Relaxed point defects in CuZn2AlSe4 (I-42m)

Each is one defect in a periodic cell, named by the atoms that it adds and removes. Nearby atoms may have rearranged, and its site needn't be the most stable one. Unless it was free, the lattice is the bulk crystal's, which may come from another functional.

One interstitial C atom (Al6CCu6Se24Zn12, charge +2), loosely relaxed in HSE06:
49
Lattice="2.815 -8.445 -5.5966 2.815 8.445 -5.5966 8.445 -2.815 5.5966" pbc="T T T"
Zn 5.64 -2.791 -8.339
Se 7.307 1.677 -7.696
Se 9.874 -1.473 -6.988
Se 4.132 4.207 -6.979
Se 7.048 -4.204 -6.937
Se 4.382 -1.249 -6.907
C 6.954 1.309 -6.048
Al 5.633 -5.621 -5.668
Cu 2.866 -2.697 -5.673
Cu 8.311 2.656 -5.735
Al 5.59 5.575 -5.67
Cu 8.456 -2.832 -5.551
Al 5.639 -0.003 -5.271
Se 7.109 -6.941 -4.3
Se 4.303 -4.147 -4.307
Se 12.595 -1.399 -4.288
Se 9.805 1.341 -4.287
Se 6.981 4.166 -4.3
Se 4.226 6.983 -4.296
Se 9.906 -4.201 -4.177
Se 7.067 -1.469 -4.109
Se 4.169 1.42 -4.114
Zn 6.058 -8.799 -3.233
Zn 2.456 -5.204 -3.23
Zn 8.501 -5.596 -2.761
Zn 2.748 -0.028 -2.752
Zn 11.174 2.839 -2.829
Zn 8.478 5.541 -2.833
Zn 5.635 -2.844 -2.7
Zn 11.275 -2.788 -2.714
Zn 8.449 -0.02 -2.717
Zn 5.623 2.806 -2.734
Se 1.392 1.433 -1.353
Se 9.86 -7.034 -1.344
Se 7.026 -4.279 -1.268
Se 9.81 -1.457 -1.301
Se 4.182 -1.443 -1.347
Se 7.07 1.431 -1.332
Se 9.815 4.183 -1.339
Al 8.423 -8.451 -0.084
Cu 5.655 -0.029 -0.032
Al 8.431 -2.829 0.078
Cu 11.211 -0.034 0.051
Al 8.438 2.812 0.058
Se 9.828 -4.242 1.379
Se 7.031 -1.431 1.388
Se 9.856 1.454 1.408
Zn 8.441 0.016 2.791
Cu 8.428 -2.815 5.559

One interstitial C atom (Al6CCu6Se24Zn12, charge +1, atomic moments summing to 0.5 μB), loosely relaxed in HSE06:
49
Lattice="2.815 -8.445 -5.5966 2.815 8.445 -5.5966 8.445 -2.815 5.5966" pbc="T T T"
Zn 5.64 -2.756 -8.345
Se 7.26 1.638 -7.684
Se 7.054 -4.186 -6.966
Se 9.856 -1.425 -6.991
Se 4.166 4.198 -6.966
Se 4.386 -1.221 -6.902
C 6.946 1.26 -5.965
Cu 8.302 2.64 -5.751
Al 5.651 -5.597 -5.664
Cu 8.454 -2.817 -5.559
Al 5.605 5.57 -5.636
Al 5.649 0.01 -5.24
Se 7.152 -6.955 -4.385
Se 4.277 -4.126 -4.369
Se 12.592 -1.376 -4.287
Se 9.818 1.347 -4.286
Se 6.992 4.158 -4.277
Se 4.243 6.996 -4.292
Se 9.914 -4.202 -4.198
Se 7.034 -1.515 -4.079
Se 4.124 1.384 -4.084
Zn 5.937 -8.607 -3.121
Zn 2.62 -5.336 -3.104
Zn 8.475 -5.613 -2.812
Zn 8.456 -0.045 -2.764
Zn 5.605 2.791 -2.757
Zn 11.197 2.805 -2.818
Zn 8.444 5.578 -2.83
Zn 5.593 -2.893 -2.71
Zn 11.287 -2.78 -2.73
Zn 2.722 -0.037 -2.71
Se 9.857 -7.015 -1.371
Se 7.101 1.435 -1.371
Se 9.818 4.195 -1.366
Se 7.026 -4.294 -1.287
Se 4.176 -1.458 -1.344
Se 9.811 -1.46 -1.305
Se 1.38 1.445 -1.319
Al 8.433 -8.428 -0.083
Cu 11.296 -5.482 -0.109
Cu 5.703 -0.053 -0.087
Al 8.451 2.817 0.034
Cu 11.22 5.625 -0.017
Al 8.427 -2.849 0.06
Cu 11.219 -0.035 0.055
Se 9.822 -4.244 1.384
Se 7.047 -1.434 1.377
Se 9.854 1.461 1.405
Zn 8.448 0.016 2.795

One interstitial C atom (Al6CCu6Se24Zn12, atomic moments summing to 1.2 μB), loosely relaxed in HSE06:
49
Lattice="2.815 -8.445 -5.5966 2.815 8.445 -5.5966 8.445 -2.815 5.5966" pbc="T T T"
Zn 5.887 -2.643 -8.203
Se 7.001 1.394 -6.961
Se 4.28 4.282 -7.026
Se 7.12 -4.246 -6.855
Se 4.231 -1.398 -6.942
Se 9.856 -1.36 -6.949
Cu 3.046 2.618 -5.832
Al 5.587 -5.61 -5.624
Cu 8.464 -2.721 -5.551
Al 5.657 -0.031 -5.593
Cu 8.382 2.829 -5.575
Al 11.197 0.027 -5.547
Se 4.219 -4.221 -4.258
Se 4.263 7.125 -4.264
Se 6.998 -6.964 -4.245
Se 9.773 -4.161 -4.172
Se 7.003 -1.396 -4.195
Se 12.606 -1.378 -4.227
Se 4.254 1.291 -4.232
Se 9.799 1.406 -4.199
Se 6.959 4.255 -4.213
Se 2.236 4.058 -4.121
Zn 5.663 -8.386 -2.798
Zn 2.826 -5.638 -2.841
Zn 8.355 -5.556 -2.758
Zn 5.563 -2.786 -2.788
Zn 11.244 -2.812 -2.78
Zn 8.393 0.026 -2.761
Zn 2.688 0.056 -2.78
Zn 5.573 2.805 -2.827
Zn 11.164 2.837 -2.754
Zn 8.413 5.567 -2.717
Se 4.127 -1.378 -1.39
Se 9.778 -1.434 -1.351
Se 6.93 1.409 -1.392
Se 1.307 1.556 -1.426
Se 9.714 -6.982 -1.287
Se 6.965 -4.156 -1.32
Se 9.729 4.121 -1.238
Cu 11.209 -5.597 0.029
Al 2.804 -2.78 0.004
Al 8.378 -2.795 0.04
Cu 5.56 -0.018 0.005
Al 8.207 2.753 0.095
Se 9.754 -4.193 1.394
Se 6.939 -1.467 1.39
C 8.905 1.514 1.387
Zn 8.203 0.166 2.713
Cu 8.393 -2.766 5.537

One interstitial C atom (Al6CCu6Se24Zn12, charge -1, atomic moments summing to 0.6 μB), loosely relaxed in HSE06:
49
Lattice="2.815 -8.445 -5.5966 2.815 8.445 -5.5966 8.445 -2.815 5.5966" pbc="T T T"
Zn 5.668 -2.733 -8.444
Zn 5.627 2.766 -8.412
C 10.438 -0.983 -7.325
Se 6.908 -4.362 -7.081
Se 7.111 1.364 -7.051
Se 4.289 -1.307 -7.015
Se 4.267 4.301 -7.025
Se 9.062 -1.353 -6.049
Cu 2.859 2.851 -5.685
Al 5.584 -5.674 -5.625
Cu 2.927 -2.713 -5.603
Al 5.714 0.036 -5.649
Cu 8.434 2.803 -5.601
Al 5.627 5.639 -5.585
Cu 7.988 -3.281 -5.283
Se 12.657 -1.332 -4.358
Se 7.102 -6.958 -4.311
Se 9.925 -4.275 -4.264
Se 4.29 1.431 -4.316
Se 9.999 1.434 -4.343
Se 4.235 -4.26 -4.249
Se 7.093 4.331 -4.229
Se 4.353 7.089 -4.196
Se 6.823 -1.386 -4.06
Zn 8.552 0.025 -2.97
Zn 11.317 -2.749 -2.914
Zn 5.711 2.833 -2.877
Zn 6.076 -8.604 -2.819
Zn 8.51 -5.635 -2.801
Zn 2.874 0.064 -2.843
Zn 5.518 -2.894 -2.673
Se 9.892 -1.393 -1.463
Se 7.145 1.452 -1.463
Se 9.819 4.312 -1.458
Se 10.022 -6.931 -1.408
Se 7.103 -4.21 -1.36
Se 1.4 1.411 -1.414
Se 4.179 -1.379 -1.328
Al 8.493 -8.434 -0.303
Al 8.519 -2.771 -0.074
Cu 5.718 0.058 -0.084
Al 8.507 2.859 -0.106
Cu 0.028 -0.029 -0.004
Se 9.893 -4.138 1.324
Se 7.15 -1.377 1.257
Se 9.909 1.496 1.277
Zn 8.437 -5.549 2.733
Zn 8.502 0.069 2.709
Zn 5.541 -2.487 2.814

One interstitial C atom (Al6CCu6Se24Zn12, charge -2), loosely relaxed in HSE06:
49
Lattice="2.815 -8.445 -5.5966 2.815 8.445 -5.5966 8.445 -2.815 5.5966" pbc="T T T"
Zn 5.69 -2.733 -8.468
Zn 5.595 2.782 -8.437
C 10.311 -0.904 -7.35
Se 6.955 -4.332 -7.105
Se 7.116 1.43 -7.093
Se 4.337 -1.311 -7.019
Se 4.265 4.322 -7.019
Se 8.94 -1.281 -5.938
Al 5.599 -5.62 -5.675
Al 5.869 -0.03 -5.684
Cu 2.901 2.817 -5.677
Cu 2.924 -2.695 -5.637
Cu 8.411 2.834 -5.588
Al 5.611 5.658 -5.555
Cu 8.055 -3.313 -5.279
Se 7.105 -6.904 -4.399
Se 12.621 -1.321 -4.365
Se 4.364 1.385 -4.359
Se 4.219 -4.251 -4.274
Se 9.991 1.48 -4.331
Se 9.971 -4.358 -4.23
Se 7.082 4.357 -4.202
Se 4.337 7.132 -4.205
Se 6.783 -1.437 -3.987
Zn 8.588 -0.039 -3.038
Zn 11.331 -2.782 -2.924
Zn 2.91 0.075 -2.868
Zn 5.723 2.805 -2.89
Zn 6.086 -8.5 -2.839
Zn 8.515 -5.69 -2.799
Zn 5.481 -2.95 -2.636
Se 9.91 -1.416 -1.462
Se 7.18 1.421 -1.488
Se 9.997 -6.97 -1.368
Se 7.121 -4.231 -1.354
Se 1.416 1.414 -1.432
Se 9.81 4.307 -1.437
Se 4.167 -1.387 -1.318
Al 8.383 -8.466 -0.309
Al 8.506 -2.757 -0.065
Cu 5.741 0.055 -0.102
Al 8.527 2.814 -0.098
Cu 0.014 0.001 -0.007
Se 9.898 -4.128 1.322
Se 7.122 -1.397 1.285
Se 9.932 1.451 1.282
Zn 8.434 -5.525 2.746
Zn 8.479 0.063 2.717
Zn 5.477 -2.446 2.954
